Relaxed surfaces of HgCsSb (Pbca)

Miller indices refer to the conventional cell with roughly a = 13.4 Å, b = 8.8 Å, c = 8.2 Å. A slab's termination, or an adsorbate's site, needn't be the most stable one. Unless it was free, the lattice is the bulk crystal's, which may come from another functional.

A (010) slab (16 Cs, 16 Hg and 16 Sb atoms), relaxed in r2SCAN with the first 24 atoms held:
48
Lattice="8.1435 0 0 0 13.6658 0 0 0 31.8084" pbc="T T F"
Hg 2.849 3.943 12.518
Sb 5.634 4.579 12.51
Hg 1.223 10.776 12.518
Sb 6.581 11.412 12.51
Cs 4.368 0.839 13.52
Cs 7.847 7.672 13.52
Cs 0.297 0.839 13.968
Cs 3.775 7.672 13.968
Hg 6.921 3.943 14.97
Sb 1.562 4.579 14.978
Hg 5.295 10.776 14.97
Sb 2.509 11.412 14.978
Sb 5.634 2.254 16.831
Hg 2.849 2.89 16.838
Sb 6.581 9.087 16.831
Hg 1.223 9.723 16.838
Cs 4.368 5.994 17.84
Cs 7.847 12.827 17.84
Cs 0.297 5.994 18.288
Cs 3.775 12.827 18.288
Sb 1.562 2.254 19.298
Hg 6.921 2.89 19.29
Sb 2.509 9.087 19.298
Hg 5.295 9.723 19.29
Cs 8.011 4.998 7.706
Cs 4.204 11.831 7.706
Sb 5.73 1.857 7.971
Sb 6.485 8.69 7.971
Hg 3.283 2.08 9.025
Hg 0.789 8.913 9.025
Cs 3.941 6.038 9.397
Cs 0.131 12.871 9.397
Hg 6.375 2.915 10.439
Hg 5.84 9.748 10.439
Sb 1.237 2.727 10.641
Sb 2.834 9.56 10.641
Sb 5.309 4.106 21.168
Sb 6.906 10.939 21.168
Hg 2.304 3.918 21.369
Hg 1.768 10.751 21.369
Cs 8.012 0.795 22.412
Cs 4.203 7.628 22.412
Hg 7.355 4.753 22.783
Hg 4.86 11.585 22.783
Sb 1.659 4.976 23.838
Sb 2.413 11.809 23.838
Cs 3.94 1.835 24.103
Cs 0.132 8.668 24.103

A (010) slab (16 Cs, 16 Hg and 16 Sb atoms), relaxed in r2SCAN:
48
Lattice="8.1435 0 0 0 13.6658 0 0 0 33.2133" pbc="T T F"
Cs 3.617 5.716 8.04
Cs 0.455 12.549 8.04
Sb 1.55 2.515 8.984
Sb 2.522 9.348 8.984
Hg 7.327 3.419 9.873
Hg 4.888 10.252 9.873
Hg 2.517 3.813 11.235
Hg 1.555 10.646 11.235
Sb 5.331 4.61 11.286
Sb 6.884 11.443 11.286
Cs 4.391 0.654 11.651
Cs 7.824 7.487 11.651
Cs 0.407 0.887 12.661
Cs 3.665 7.72 12.661
Hg 6.847 3.937 13.635
Hg 5.368 10.77 13.635
Sb 1.468 4.617 13.693
Sb 2.604 11.45 13.693
Sb 5.496 2.095 15.306
Sb 6.72 8.928 15.306
Hg 2.735 2.775 15.483
Hg 1.337 9.608 15.483
Cs 4.409 5.917 16.224
Cs 7.806 12.75 16.224
Cs 0.337 5.917 16.989
Cs 3.734 12.75 16.989
Hg 6.806 2.775 17.731
Hg 5.409 9.608 17.731
Sb 1.424 2.095 17.908
Sb 2.648 8.928 17.908
Sb 5.54 4.617 19.52
Sb 6.675 11.45 19.52
Hg 2.775 3.937 19.578
Hg 1.297 10.77 19.578
Cs 4.479 0.887 20.553
Cs 7.737 7.72 20.553
Cs 0.319 0.654 21.563
Cs 3.752 7.487 21.563
Sb 1.259 4.61 21.927
Sb 2.812 11.443 21.927
Hg 6.589 3.813 21.979
Hg 5.626 10.646 21.979
Hg 3.255 3.419 23.34
Hg 0.816 10.252 23.34
Sb 5.622 2.515 24.229
Sb 6.594 9.348 24.229
Cs 7.688 5.716 25.173
Cs 4.527 12.549 25.173

A (011) slab (16 Cs, 16 Hg and 16 Sb atoms), relaxed in r2SCAN with the first 20 atoms held:
48
Lattice="11.8733 0 0 0 13.6658 0 0 0 28.7309" pbc="T T F"
Cs 7.198 5.994 12.514
Sb 3.19 4.579 12.593
Cs 1.587 0.839 12.822
Hg 8.888 9.723 12.835
Hg 5.426 2.89 12.933
Cs 0.854 7.672 12.946
Sb 11.125 11.412 13.175
Cs 7.117 12.827 13.253
Sb 10.475 4.579 13.864
Hg 4.311 9.723 14.116
Hg 1.274 3.943 14.615
Sb 6.984 9.087 14.867
Cs 10.342 0.839 15.478
Sb 6.334 2.254 15.556
Cs 4.731 5.994 15.785
Hg 0.159 10.776 15.798
Hg 8.57 3.943 15.896
Cs 3.998 12.827 15.909
Sb 2.395 9.087 16.138
Cs 10.261 7.672 16.216
Sb 0.892 9.878 8.352
Cs 9.295 5.256 8.656
Hg 10.247 9.321 8.898
Cs 3.894 0.863 9.399
Sb 11.603 2.333 9.389
Cs 3.656 7.512 9.639
Cs 9.596 12.917 9.617
Sb 7.93 8.765 10.19
Hg 1.492 3.797 10.656
Hg 5.847 10.444 10.688
Sb 7.193 2.321 10.802
Hg 0.8 10.767 10.933
Hg 9.841 2.895 11.628
Sb 3.607 11.332 11.915
Sb 1.979 2.334 16.816
Hg 7.618 10.771 17.103
Hg 4.785 2.899 17.798
Sb 10.266 11.345 17.929
Hg 11.612 3.221 18.043
Hg 4.093 9.869 18.075
Sb 9.528 4.9 18.541
Cs 7.863 0.748 19.114
Cs 1.929 6.154 19.092
Sb 5.856 11.333 19.342
Cs 1.691 12.803 19.332
Hg 7.211 4.345 19.833
Cs 8.164 8.41 20.075
Sb 4.694 3.788 20.379

A (100) slab (8 Cs, 8 Hg and 8 Sb atoms), relaxed in r2SCAN:
24
Lattice="8.1435 0 0 0 8.6405 0 0 0 28.9929" pbc="T T F"
Hg 3.468 6.445 8.353
Hg 7.54 6.516 8.353
Sb 5.531 4.805 8.781
Sb 1.459 8.156 8.781
Cs 4.312 1.575 10.081
Cs 0.24 2.745 10.081
Cs 7.712 6.322 12.059
Cs 3.64 6.639 12.059
Sb 6.483 0.972 13.294
Sb 2.412 3.349 13.294
Hg 1.132 0.888 13.956
Hg 5.204 3.432 13.956
Hg 1.132 5.208 15.037
Hg 5.204 7.753 15.037
Sb 6.483 5.292 15.699
Sb 2.412 7.669 15.699
Cs 7.712 2.002 16.934
Cs 3.64 2.319 16.934
Cs 4.312 5.896 18.912
Cs 0.24 7.065 18.912
Sb 5.531 0.485 20.212
Sb 1.459 3.836 20.212
Hg 3.468 2.125 20.64
Hg 7.54 2.196 20.64

A (211) slab (24 Cs, 24 Hg and 24 Sb atoms), relaxed in r2SCAN:
72
Lattice="11.8733 0 0 -0.7027 18.0897 0 0 0 29.4976" pbc="T T F"
Cs 5.598 12.116 7.989
Cs 9.859 4.509 8.496
Sb 3.981 1.819 8.691
Hg 1.381 1.347 8.959
Cs 4.188 5.98 9.036
Sb 8.717 10.588 9.518
Hg 10.436 8.567 9.58
Hg 8.154 17.451 9.574
Hg 3.392 17.331 9.678
Sb 5.974 15.899 9.943
Cs 9.77 14.23 9.98
Sb 10.874 1.081 10.238
Sb 0.22 6.654 10.518
Sb 4.224 9.667 10.483
Cs 1.03 11.471 10.455
Hg 6.854 8.701 10.601
Sb 1.611 15.45 10.787
Cs 6.996 2.168 11.009
Sb 7.43 5.983 11.242
Hg 2.506 7.876 11.751
Hg -0.584 16.887 11.813
Cs 1.853 3.576 11.914
Cs 6.42 12.477 12.086
Hg 10.03 5.895 12.421
Hg 6.688 15.956 12.699
Cs 4.114 0.207 13.129
Hg 5.537 5.148 13.194
Cs 10.218 9.482 13.168
Hg 2.559 14.239 13.165
Sb 9.335 16.062 13.72
Cs 10.361 1.894 13.948
Sb 3.26 6.534 14.113
Sb 0.681 12.356 14.292
Hg 9.881 13.324 14.255
Cs 3.974 10.403 14.431
Sb 4.783 15.151 14.681
Sb 6.388 2.938 14.816
Cs 7.196 7.686 15.066
Hg 1.289 4.766 15.243
Sb 10.49 5.734 15.206
Sb 7.911 11.556 15.385
Cs 0.81 16.196 15.55
Sb 1.835 2.028 15.778
Hg 8.612 3.851 16.332
Cs 0.953 8.607 16.33
Hg 5.634 12.942 16.304
Cs 7.057 17.883 16.368
Hg 4.482 2.133 16.798
Hg 1.14 12.194 17.077
Cs 4.751 5.613 17.412
Cs 9.318 14.514 17.584
Hg 11.755 1.203 17.685
Hg 8.665 10.214 17.747
Sb 3.741 12.107 18.256
Cs 4.174 15.921 18.488
Sb 9.56 2.64 18.711
Hg 4.317 9.389 18.896
Cs 10.14 6.619 19.043
Sb 6.947 8.423 19.015
Sb 10.951 11.436 18.98
Sb 0.296 17.008 19.26
Cs 1.401 3.86 19.518
Sb 5.196 2.191 19.555
Hg 7.779 0.759 19.82
Hg 3.017 0.638 19.924
Hg 0.734 9.523 19.918
Sb 2.454 7.502 19.98
Cs 6.983 12.109 20.462
Hg 9.79 16.742 20.538
Sb 7.19 16.27 20.806
Cs 1.311 13.58 21.001
Cs 5.573 5.974 21.509
